Relaxed structures: F-43m BeSe(110) on Cmc21 Si2N2O(110)

4 cells of BeSe(110) on 3 of Si2N2O(110), with [001] along [1-10]; the film is strained by +1.2% and −0.2% in the plane and −0.2% along its normal. The learned potential PET-MAD placed the film on the substrate, for up to three pairs of terminations. DFT then relaxed up to 6 Å on each side of the interface, with the rest of the substrate held and the rest of the film rigid, and the same atoms of each slab alone.

The interface (40 Be, 48 N, 24 O, 40 Se and 48 Si atoms), relaxed in r2SCAN+rVV10:
200
Lattice="0 5.2174 0 -14.5465 0 0 0 0 50.4" pbc="T T F"
N -13.819 2.259 7.45
N -8.97 2.259 7.45
N -4.121 2.259 7.45
Si -12.316 2.621 7.866
Si -7.467 2.621 7.866
Si -2.618 2.621 7.866
O -11.732 4.103 7.976
O -6.883 4.103 7.976
O -2.034 4.103 7.976
N -11.366 1.462 8.608
N -6.517 1.462 8.608
N -1.668 1.462 8.608
Si -14.519 1.683 8.85
Si -9.67 1.683 8.85
Si -4.821 1.683 8.85
Si -12.12 0.007 9.129
Si -7.272 0.007 9.129
Si -2.423 0.007 9.129
N -13.802 0.19 9.417
N -8.953 0.19 9.417
N -4.104 0.19 9.417
O -14.326 2.77 10.084
O -9.477 2.77 10.084
O -4.628 2.77 10.084
Si -9.701 4.314 10.535
Si -4.852 4.314 10.535
Si -0.003 4.314 10.535
N -11.379 4.71 10.593
N -6.53 4.71 10.593
N -1.681 4.71 10.593
N -13.799 4.506 12.073
N -8.95 4.506 12.073
N -4.102 4.506 12.073
Si -12.126 4.879 12.137
Si -7.277 4.879 12.137
Si -2.429 4.879 12.137
O -11.867 1.174 12.667
O -7.019 1.174 12.667
O -2.17 1.174 12.667
N -11.373 3.775 13.228
N -6.524 3.775 13.228
N -1.675 3.775 13.228
Si -9.699 4.005 13.544
Si -4.85 4.005 13.544
Si -0.001 4.005 13.544
Si -12.123 2.328 13.782
Si -7.274 2.328 13.782
Si -2.425 2.328 13.782
N -13.797 2.558 14.098
N -8.948 2.558 14.098
N -4.1 2.558 14.098
O -14.292 5.16 14.658
O -9.443 5.16 14.658
O -4.594 5.16 14.658
Si -9.699 1.455 15.193
Si -4.85 1.455 15.193
Si -0.001 1.455 15.193
N -11.373 1.84 15.259
N -6.524 1.84 15.259
N -1.675 1.84 15.259
N -13.797 1.605 16.735
N -8.948 1.605 16.735
N -4.1 1.605 16.735
Si -12.123 1.991 16.8
Si -7.274 1.991 16.8
Si -2.425 1.991 16.8
O -11.867 3.503 17.336
O -7.019 3.503 17.336
O -2.17 3.503 17.336
N -11.373 0.887 17.896
N -6.524 0.887 17.896
N -1.675 0.887 17.896
Si -9.699 1.118 18.212
Si -4.85 1.118 18.212
Si -0.001 1.118 18.212
Si -12.123 4.658 18.45
Si -7.274 4.658 18.45
Si -2.425 4.658 18.45
N -13.797 4.888 18.766
N -8.948 4.888 18.766
N -4.1 4.888 18.766
O -14.292 2.272 19.327
O -9.443 2.272 19.327
O -4.594 2.272 19.327
Si 0.001 3.782 19.843
Si -9.684 3.777 19.876
Si -4.86 3.788 19.858
N -11.354 4.178 19.919
N -1.67 4.163 19.906
N -6.53 4.221 19.966
N -13.767 3.912 21.368
N -8.942 3.857 21.444
N -4.095 3.916 21.389
Si -2.421 4.302 21.441
Si -12.099 4.307 21.456
Si -7.272 4.278 21.543
O -11.821 0.581 22.035
O -2.079 0.567 21.998
O -7.083 0.486 22.318
N -6.516 3.091 22.531
N -11.357 3.182 22.529
N -1.657 3.186 22.486
Si -4.846 3.327 22.829
Si -0.001 3.381 22.8
Si -9.7 3.394 22.934
Si -2.347 1.745 23.087
Si -12.151 1.772 23.094
N -4.013 1.909 23.339
Si -7.213 1.744 23.372
N -13.827 1.925 23.352
N -8.926 2.01 23.726
O -14.265 4.516 23.915
O -4.628 4.488 23.937
O -9.521 4.628 23.977
Si -4.741 0.797 24.408
Si -0.059 0.793 24.393
Si -9.939 0.849 24.543
N -1.612 1.385 24.569
N -11.514 1.45 24.625
N -6.211 1.549 24.747
Be -12.123 1.447 26.154
Be -1.835 1.55 26.156
Be -5.958 1.546 26.387
Se -3.77 0.552 26.535
Se -14.143 0.608 26.62
Se -7.258 5.112 26.732
Se -10.49 0.218 26.823
Be -8.726 1.193 27.369
Se -1.691 2.991 28.094
Se -12.485 2.924 28.239
Be -3.589 4.186 28.24
Se -5.382 2.866 28.311
Be -14.329 4.179 28.252
Se -8.87 2.873 28.61
Be -10.696 4.062 28.579
Be -7.083 4.163 28.619
Be -1.665 1.648 30.035
Se -14.392 0.301 30.096
Se -3.466 0.283 30.101
Be -12.585 1.631 30.103
Be -5.256 1.607 30.15
Se -10.764 0.295 30.236
Se -7.076 0.319 30.296
Be -8.924 1.518 30.319
Se -12.562 2.9 31.992
Se -8.925 2.9 31.992
Se -5.289 2.9 31.992
Se -1.652 2.9 31.992
Be -14.38 4.205 31.992
Be -10.743 4.205 31.992
Be -7.107 4.205 31.992
Be -3.47 4.205 31.992
Se -14.38 0.291 33.811
Se -10.743 0.291 33.811
Se -7.107 0.291 33.811
Se -3.47 0.291 33.811
Be -12.562 1.596 33.811
Be -8.925 1.596 33.811
Be -5.289 1.596 33.811
Be -1.652 1.596 33.811
Se -12.562 2.9 35.63
Se -8.925 2.9 35.63
Se -5.289 2.9 35.63
Se -1.652 2.9 35.63
Be -14.38 4.205 35.63
Be -10.743 4.205 35.63
Be -7.107 4.205 35.63
Be -3.47 4.205 35.63
Se -14.38 0.291 37.448
Se -10.743 0.291 37.448
Se -7.107 0.291 37.448
Se -3.47 0.291 37.448
Be -12.562 1.596 37.448
Be -8.925 1.596 37.448
Be -5.289 1.596 37.448
Be -1.652 1.596 37.448
Be -14.379 4.2 39.242
Be -10.742 4.2 39.242
Be -7.105 4.2 39.242
Be -3.469 4.2 39.242
Se -12.561 2.892 39.262
Se -8.924 2.892 39.262
Se -5.288 2.892 39.262
Se -1.651 2.892 39.262
Se -14.379 0.298 41.067
Se -10.742 0.298 41.067
Se -7.105 0.298 41.067
Se -3.469 0.298 41.067
Be -12.559 1.606 41.124
Be -8.922 1.606 41.124
Be -5.286 1.606 41.124
Be -1.649 1.606 41.124
Be -14.378 3.835 42.442
Be -10.741 3.835 42.442
Be -7.105 3.835 42.442
Be -3.468 3.835 42.442
Se -12.559 2.825 42.988
Se -8.923 2.825 42.988
Se -5.286 2.825 42.988
Se -1.649 2.825 42.988

The strained slab of F-43m BeSe(110) alone (40 Be and 40 Se atoms), relaxed in r2SCAN+rVV10:
80
Lattice="0 5.2174 0 -14.5465 0 0 0 0 30.24" pbc="T T F"
Se -14.372 0.21 6.851
Se -10.736 0.211 6.852
Se -7.099 0.212 6.853
Se -3.461 0.21 6.852
Be -12.555 1.223 7.4
Be -8.919 1.222 7.4
Be -5.28 1.222 7.4
Be -1.644 1.222 7.401
Be -14.372 4.208 8.715
Be -10.735 4.209 8.715
Be -7.099 4.208 8.715
Be -3.461 4.208 8.715
Se -12.554 2.901 8.775
Se -8.919 2.901 8.775
Se -5.281 2.901 8.775
Se -1.644 2.901 8.776
Se -14.372 0.277 10.577
Se -10.737 0.278 10.577
Se -7.101 0.278 10.577
Se -3.464 0.278 10.577
Be -12.554 1.587 10.599
Be -8.918 1.588 10.599
Be -5.282 1.587 10.599
Be -1.644 1.587 10.599
Se -12.556 2.896 12.393
Se -8.92 2.896 12.393
Se -5.283 2.896 12.393
Se -1.646 2.896 12.393
Be -14.374 4.2 12.393
Be -10.738 4.2 12.393
Be -7.101 4.2 12.393
Be -3.465 4.2 12.393
Se -14.374 0.287 14.212
Se -10.738 0.287 14.212
Se -7.101 0.287 14.212
Se -3.465 0.287 14.212
Be -12.556 1.591 14.212
Be -8.92 1.591 14.212
Be -5.283 1.591 14.212
Be -1.646 1.591 14.212
Se -12.556 2.896 16.03
Se -8.92 2.896 16.03
Se -5.283 2.896 16.03
Se -1.646 2.896 16.03
Be -14.374 4.2 16.03
Be -10.738 4.2 16.03
Be -7.101 4.2 16.03
Be -3.465 4.2 16.03
Se -14.374 0.287 17.849
Se -10.738 0.287 17.849
Se -7.101 0.287 17.849
Se -3.465 0.287 17.849
Be -12.556 1.591 17.849
Be -8.92 1.591 17.849
Be -5.283 1.591 17.849
Be -1.646 1.591 17.849
Be -14.373 4.195 19.643
Be -10.736 4.195 19.643
Be -7.1 4.195 19.643
Be -3.463 4.195 19.643
Se -12.555 2.888 19.663
Se -8.919 2.888 19.663
Se -5.282 2.888 19.663
Se -1.645 2.888 19.663
Se -14.373 0.293 21.467
Se -10.736 0.293 21.467
Se -7.1 0.293 21.467
Se -3.463 0.293 21.467
Be -12.553 1.602 21.525
Be -8.917 1.602 21.525
Be -5.28 1.602 21.525
Be -1.643 1.602 21.525
Be -14.372 3.831 22.843
Be -10.736 3.831 22.843
Be -7.099 3.831 22.843
Be -3.462 3.831 22.843
Se -12.554 2.821 23.389
Se -8.917 2.821 23.389
Se -5.28 2.821 23.389
Se -1.644 2.821 23.389
